Relaxed structures from a DFT study of Hf on Rh's site at the coherent twin boundary on (111) in Rh (Fm-3m)

They can include metastable forms and reference structures, such as a clean host or a free molecule. Learned potentials proposed many of the starting structures, and made any amorphous part.

A guest at one site (HfRh191), relaxed in r2SCAN:
192
Lattice="8.0634 -4.6554 0 0 9.3109 0 0 0 35.1183" pbc="T T T"
Rh 4.032 -2.328 -0.002
Rh 6.711 -2.313 -0.002
Hf 0 0 -0.002
Rh 2.705 0 -0.002
Rh 5.376 0 -0.002
Rh 1.352 2.343 -0.002
Rh 4.032 2.328 -0.002
Rh 6.711 2.313 -0.002
Rh 0 4.655 -0.002
Rh 2.688 4.655 -0.002
Rh 5.359 4.655 -0.002
Rh 1.352 6.968 -0.002
Rh 5.381 -3.107 2.193
Rh 1.357 -0.783 2.223
Rh 4.035 -0.78 2.201
Rh 6.721 -0.771 2.201
Rh 2.682 1.549 2.193
Rh 0 1.567 2.223
Rh 5.371 1.551 2.201
Rh 1.342 3.884 2.201
Rh 4.028 3.876 2.201
Rh 6.706 3.872 2.223
Rh 0 6.214 2.193
Rh 2.693 6.206 2.201
Rh 6.72 -3.88 4.402
Rh 2.705 -1.562 4.429
Rh 5.382 -1.553 4.397
Rh 1.343 0.776 4.402
Rh 4.027 0.771 4.397
Rh 6.718 0.782 4.397
Rh 0 3.124 4.429
Rh 2.681 3.102 4.397
Rh 5.358 3.094 4.429
Rh 1.346 5.438 4.397
Rh 4.036 5.427 4.397
Rh 0 7.76 4.402
Rh 4.034 -2.329 6.588
Rh 6.719 -2.328 6.592
Rh 0 0 6.584
Rh 2.687 0.001 6.592
Rh 5.376 0 6.587
Rh 1.344 2.327 6.592
Rh 4.029 2.326 6.588
Rh 6.72 2.328 6.592
Rh 0 4.658 6.588
Rh 2.688 4.655 6.587
Rh 5.376 4.656 6.592
Rh 1.343 6.983 6.592
Rh 5.376 -3.104 8.784
Rh 1.344 -0.776 8.786
Rh 4.032 -0.776 8.788
Rh 6.72 -0.775 8.788
Rh 0 1.551 8.786
Rh 2.688 1.552 8.784
Rh 5.375 1.552 8.788
Rh 1.344 3.88 8.788
Rh 4.031 3.879 8.788
Rh 6.72 3.88 8.786
Rh 0 6.207 8.784
Rh 2.688 6.207 8.788
Rh 4.032 -2.328 10.985
Rh 6.72 -2.327 10.985
Rh 0 0 10.984
Rh 2.688 0 10.985
Rh 5.376 0 10.984
Rh 1.344 2.328 10.985
Rh 4.032 2.328 10.985
Rh 6.719 2.328 10.985
Rh 0 4.655 10.985
Rh 2.688 4.655 10.984
Rh 5.375 4.655 10.985
Rh 1.344 6.983 10.985
Rh 6.72 -3.88 13.169
Rh 2.688 -1.552 13.17
Rh 5.375 -1.552 13.169
Rh 1.344 0.776 13.169
Rh 4.032 0.776 13.169
Rh 6.72 0.776 13.169
Rh 0 3.104 13.17
Rh 2.688 3.104 13.169
Rh 5.376 3.104 13.17
Rh 1.344 5.431 13.169
Rh 4.031 5.431 13.169
Rh 0 7.759 13.169
Rh 5.376 -3.104 15.364
Rh 1.344 -0.776 15.364
Rh 4.032 -0.776 15.364
Rh 6.72 -0.776 15.364
Rh 0 1.552 15.364
Rh 2.688 1.552 15.364
Rh 5.375 1.552 15.364
Rh 1.344 3.88 15.364
Rh 4.032 3.879 15.364
Rh 6.72 3.88 15.364
Rh 0 6.208 15.364
Rh 2.688 6.207 15.364
Rh 4.032 -2.328 17.557
Rh 6.72 -2.328 17.557
Rh 0 0 17.557
Rh 2.688 0 17.557
Rh 5.376 0 17.557
Rh 1.344 2.328 17.557
Rh 4.032 2.328 17.557
Rh 6.72 2.328 17.557
Rh 0 4.655 17.557
Rh 2.688 4.655 17.557
Rh 5.376 4.655 17.557
Rh 1.344 6.983 17.557
Rh 2.688 -1.552 19.75
Rh 0 3.103 19.75
Rh 5.376 3.104 19.75
Rh 6.72 -3.88 19.75
Rh 5.375 -1.552 19.75
Rh 1.344 0.776 19.75
Rh 4.032 0.776 19.75
Rh 6.72 0.776 19.75
Rh 2.688 3.103 19.75
Rh 1.344 5.431 19.75
Rh 4.032 5.432 19.75
Rh 0 7.759 19.75
Rh 5.376 -3.104 21.943
Rh 1.344 -0.776 21.944
Rh 4.032 -0.776 21.944
Rh 6.72 -0.776 21.944
Rh 0 1.552 21.944
Rh 2.688 1.552 21.943
Rh 5.375 1.552 21.944
Rh 1.344 3.88 21.944
Rh 4.031 3.879 21.944
Rh 6.72 3.88 21.944
Rh 0 6.207 21.943
Rh 2.688 6.207 21.944
Rh 4.032 -2.328 24.129
Rh 6.719 -2.328 24.129
Rh 0 0 24.13
Rh 2.688 0 24.129
Rh 5.376 0 24.13
Rh 1.344 2.328 24.129
Rh 4.032 2.328 24.129
Rh 6.72 2.327 24.129
Rh 0 4.656 24.129
Rh 2.688 4.655 24.13
Rh 5.375 4.656 24.129
Rh 1.344 6.983 24.129
Rh 6.72 -3.88 26.328
Rh 2.688 -1.552 26.33
Rh 5.375 -1.552 26.326
Rh 1.344 0.776 26.328
Rh 4.032 0.776 26.326
Rh 6.72 0.775 26.326
Rh 0 3.104 26.33
Rh 2.688 3.104 26.326
Rh 5.376 3.104 26.33
Rh 1.344 5.431 26.326
Rh 4.031 5.432 26.326
Rh 0 7.759 26.328
Rh 4.029 -2.326 28.526
Rh 6.72 -2.328 28.522
Rh 0 0 28.53
Rh 2.687 -0.001 28.522
Rh 5.376 0 28.527
Rh 1.343 2.328 28.522
Rh 4.034 2.329 28.526
Rh 6.719 2.328 28.522
Rh 0 4.653 28.526
Rh 2.688 4.655 28.527
Rh 5.376 4.655 28.522
Rh 1.344 6.984 28.522
Rh 5.358 -3.094 30.685
Rh 1.343 -0.776 30.712
Rh 4.027 -0.771 30.717
Rh 6.718 -0.782 30.717
Rh 0 1.551 30.712
Rh 2.705 1.562 30.685
Rh 5.382 1.553 30.717
Rh 1.346 3.873 30.717
Rh 4.036 3.884 30.717
Rh 6.72 3.88 30.712
Rh 0 6.187 30.685
Rh 2.681 6.209 30.717
Rh 6.706 -3.872 32.89
Rh 5.371 -1.551 32.913
Rh 2.682 -1.549 32.921
Rh 1.357 0.783 32.89
Rh 4.035 0.78 32.913
Rh 6.721 0.771 32.913
Rh 0 3.097 32.921
Rh 2.693 3.105 32.913
Rh 5.381 3.107 32.921
Rh 1.342 5.427 32.913
Rh 4.028 5.435 32.913
Rh 0 7.744 32.89
